Relaxed structures: Cu(001) on Sr2TiO4(001) (K2NiF4 structure)

The metal film is strained to fit the substrate, and the learned potential PET-MAD placed it. DFT then relaxed the substrate's upper half and the film's two nearest planes, with the rest of the film rigid.

The interface (36 Cu, 32 O, 16 Sr and 8 Ti atoms), relaxed in r2SCAN+rVV10:
92
Lattice="7.7499 0 0 0 7.7499 0 0 0 29.0376" pbc="T T F"
O 0.001 0.003 5.5
O 3.876 0.003 5.5
O 0.001 3.878 5.5
O 3.876 3.878 5.5
Sr 1.934 1.934 5.659
Sr 5.809 1.934 5.659
Sr 1.934 5.809 5.659
Sr 5.809 5.809 5.659
Ti -0.001 3.873 7.447
Ti 3.874 3.873 7.447
Ti -0.001 7.748 7.447
Ti 3.874 7.748 7.447
O 3.871 1.936 7.457
O 7.746 1.936 7.457
O 1.936 3.872 7.456
O 5.811 3.872 7.456
O 3.871 5.811 7.457
O 7.746 5.811 7.457
O 1.936 7.747 7.456
O 5.811 7.747 7.456
Sr 1.937 1.937 9.307
Sr 5.812 1.937 9.307
Sr 1.937 5.812 9.307
Sr 5.812 5.812 9.307
O 0 0 9.466
O 3.875 0 9.466
O 0 3.875 9.466
O 3.875 3.875 9.466
O 1.921 1.957 11.789
O 5.834 1.957 11.789
O 1.921 5.794 11.789
O 5.834 5.794 11.789
Sr 0.002 0 11.932
Sr 3.877 0 11.923
Sr 0.002 3.875 11.934
Sr 3.877 3.875 11.932
O 1.933 0 13.738
O 5.821 0 13.738
O 3.877 1.944 13.738
O 3.877 5.806 13.738
O 0.003 1.944 13.812
Ti 1.939 1.94 13.755
Ti 5.818 1.939 13.755
O 1.934 3.875 13.812
O 5.821 3.875 13.812
O 0.002 5.807 13.812
Ti 1.939 5.81 13.754
Ti 5.818 5.81 13.755
Sr 3.878 0 15.508
Sr 0.004 0 15.614
Sr 0.003 3.875 15.648
Sr 3.879 3.875 15.614
O 1.989 1.89 15.755
O 5.768 1.89 15.755
O 1.989 5.861 15.755
O 5.768 5.861 15.755
Cu 2.216 1.667 17.703
Cu 5.544 1.663 17.703
Cu 2.214 6.083 17.704
Cu 5.546 6.088 17.703
Cu 0.007 1.207 18.56
Cu 0.014 3.879 18.572
Cu 2.685 3.876 18.563
Cu 5.092 3.876 18.559
Cu 0.007 6.55 18.562
Cu 3.877 7.749 18.551
Cu 1.78 0.003 19.728
Cu 5.978 0.003 19.721
Cu 3.888 2.099 19.723
Cu 3.888 5.65 19.726
Cu 1.368 2.521 20.02
Cu 6.406 2.522 20.021
Cu 1.369 5.235 20.02
Cu 6.405 5.234 20.021
Cu 0.014 1.295 21.67
Cu 2.597 1.295 21.67
Cu 5.18 1.295 21.67
Cu 0.014 3.878 21.67
Cu 2.597 3.878 21.67
Cu 5.18 3.878 21.67
Cu 0.014 6.462 21.67
Cu 2.597 6.462 21.67
Cu 5.18 6.462 21.67
Cu 1.305 0.003 23.451
Cu 3.889 0.003 23.451
Cu 6.472 0.003 23.451
Cu 1.305 2.587 23.451
Cu 3.889 2.587 23.451
Cu 6.472 2.587 23.451
Cu 1.305 5.17 23.451
Cu 3.889 5.17 23.451
Cu 6.472 5.17 23.451

The substrate's slab alone (32 O, 16 Sr and 8 Ti atoms), relaxed in r2SCAN+rVV10:
56
Lattice="7.7499 0 0 0 7.7499 0 0 0 29.0376" pbc="T T F"
O 0.001 0.003 5.5
O 3.876 0.003 5.5
O 0.001 3.878 5.5
O 3.876 3.878 5.5
Sr 1.934 1.934 5.659
Sr 5.809 1.934 5.659
Sr 1.934 5.809 5.659
Sr 5.809 5.809 5.659
Ti -0.001 3.873 7.447
Ti 3.874 3.873 7.447
Ti -0.001 7.748 7.447
Ti 3.874 7.748 7.447
O 3.871 1.936 7.457
O 7.746 1.936 7.457
O 1.936 3.872 7.456
O 5.811 3.872 7.456
O 3.871 5.811 7.457
O 7.746 5.811 7.457
O 1.936 7.747 7.456
O 5.811 7.747 7.456
Sr 1.937 1.937 9.307
Sr 5.812 1.937 9.307
Sr 1.937 5.812 9.307
Sr 5.812 5.812 9.307
O 0 0 9.466
O 3.875 0 9.466
O 0 3.875 9.466
O 3.875 3.875 9.466
O 1.937 1.938 11.768
O 5.812 1.938 11.768
O 1.937 5.813 11.768
O 5.812 5.813 11.768
Sr 0 0 11.917
Sr 3.875 0 11.917
Sr 0 3.875 11.917
Sr 3.875 3.875 11.917
O 1.937 0 13.768
O 5.812 0 13.768
O 0 1.937 13.768
Ti 1.938 1.937 13.778
O 3.875 1.937 13.768
Ti 5.813 1.937 13.778
O 1.937 3.875 13.768
O 5.812 3.875 13.768
O 0 5.812 13.768
Ti 1.938 5.812 13.778
O 3.875 5.812 13.768
Ti 5.813 5.812 13.778
Sr 0 -0.001 15.554
Sr 3.875 -0.001 15.554
Sr 0 3.874 15.554
Sr 3.875 3.874 15.554
O 1.937 1.939 15.723
O 5.812 1.939 15.723
O 1.937 5.814 15.723
O 5.812 5.814 15.723

The strained film alone (36 Cu atoms), relaxed in r2SCAN+rVV10:
36
Lattice="7.7499 0 0 0 7.7499 0 0 0 29.0376" pbc="T T F"
Cu 2.447 1.313 18.053
Cu 5.03 1.313 18.053
Cu 7.613 1.313 18.053
Cu 2.447 3.896 18.053
Cu 5.03 3.896 18.053
Cu 7.613 3.896 18.053
Cu 2.447 6.479 18.053
Cu 5.03 6.479 18.053
Cu 7.613 6.479 18.053
Cu 1.155 0.021 19.724
Cu 3.739 0.021 19.724
Cu 6.322 0.021 19.724
Cu 1.155 2.604 19.724
Cu 3.739 2.604 19.724
Cu 6.322 2.604 19.724
Cu 1.155 5.188 19.724
Cu 3.739 5.188 19.724
Cu 6.322 5.188 19.724
Cu 2.448 1.313 21.456
Cu 5.031 1.313 21.456
Cu 7.614 1.313 21.456
Cu 2.448 3.896 21.456
Cu 5.031 3.896 21.456
Cu 7.614 3.896 21.456
Cu 2.448 6.479 21.456
Cu 5.031 6.479 21.456
Cu 7.614 6.479 21.456
Cu 1.156 0.021 23.237
Cu 3.739 0.021 23.237
Cu 6.323 0.021 23.237
Cu 1.156 2.604 23.237
Cu 3.739 2.604 23.237
Cu 6.323 2.604 23.237
Cu 1.156 5.188 23.237
Cu 3.739 5.188 23.237
Cu 6.323 5.188 23.237
